Relaxed surfaces of HgSe (F-43m)

Miller indices refer to the conventional cell with roughly a = 6.1 Å. A slab's termination, or an adsorbate's site, needn't be the most stable one. Unless it was free, the lattice is the bulk crystal's, which may come from another functional.

A (210) slab (30 Hg and 30 Se atoms), relaxed in r2SCAN+rVV10:
60
Lattice="6.1446 0 0 0 13.7397 0 0 0 34.7495" pbc="T T F"
Se 4.907 2.372 7.172
Hg 4.913 0.018 7.801
Se 1.325 4.73 8.237
Se 4.251 11.406 8.324
Hg 2.782 2.495 8.6
Hg 3.186 6.187 8.903
Se 1.366 0.498 9.598
Hg 6.132 10.686 9.738
Se 4.949 7.625 9.878
Hg 0.136 5.209 10.567
Hg 3.087 12.631 10.692
Se 4.442 3.37 11.044
Se 1.8 10.239 11.351
Hg 0.125 1.579 11.642
Hg 3.291 7.761 11.9
Se 4.807 13.104 12.58
Se 1.556 6.007 12.676
Hg 3.387 3.995 13.333
Hg 0.109 10.955 13.306
Se 1.581 2.049 13.841
Se 4.563 8.985 13.928
Hg 3.062 13.678 14.49
Hg 6.133 6.998 14.616
Se 4.711 4.843 15.4
Se 1.579 11.672 15.382
Hg 0.111 2.712 15.926
Hg 3.146 9.634 16.106
Se 4.631 0.693 16.583
Se 1.556 7.586 16.692
Hg 3.021 5.496 17.375
Hg 6.071 12.366 17.375
Se 1.556 3.406 18.057
Se 4.631 10.299 18.167
Hg 3.146 1.357 18.644
Hg 0.111 8.279 18.823
Se 4.711 6.148 19.35
Se 1.579 13.059 19.367
Hg 6.133 3.994 20.134
Hg 3.062 11.054 20.259
Se 4.563 2.006 20.822
Se 1.581 8.943 20.909
Hg 0.109 0.037 21.444
Hg 3.387 6.997 21.417
Se 1.556 4.985 22.073
Se 4.807 11.628 22.17
Hg 3.291 3.231 22.85
Hg 0.125 9.413 23.108
Se 1.8 0.753 23.399
Se 4.442 7.621 23.706
Hg 3.087 12.101 24.057
Hg 0.136 5.782 24.182
Se 4.949 3.366 24.871
Hg 6.132 0.305 25.012
Se 1.366 10.494 25.152
Hg 3.186 4.804 25.846
Hg 2.782 8.497 26.15
Se 4.251 13.326 26.426
Se 1.325 6.262 26.513
Hg 4.913 10.974 26.949
Se 4.907 8.619 27.577
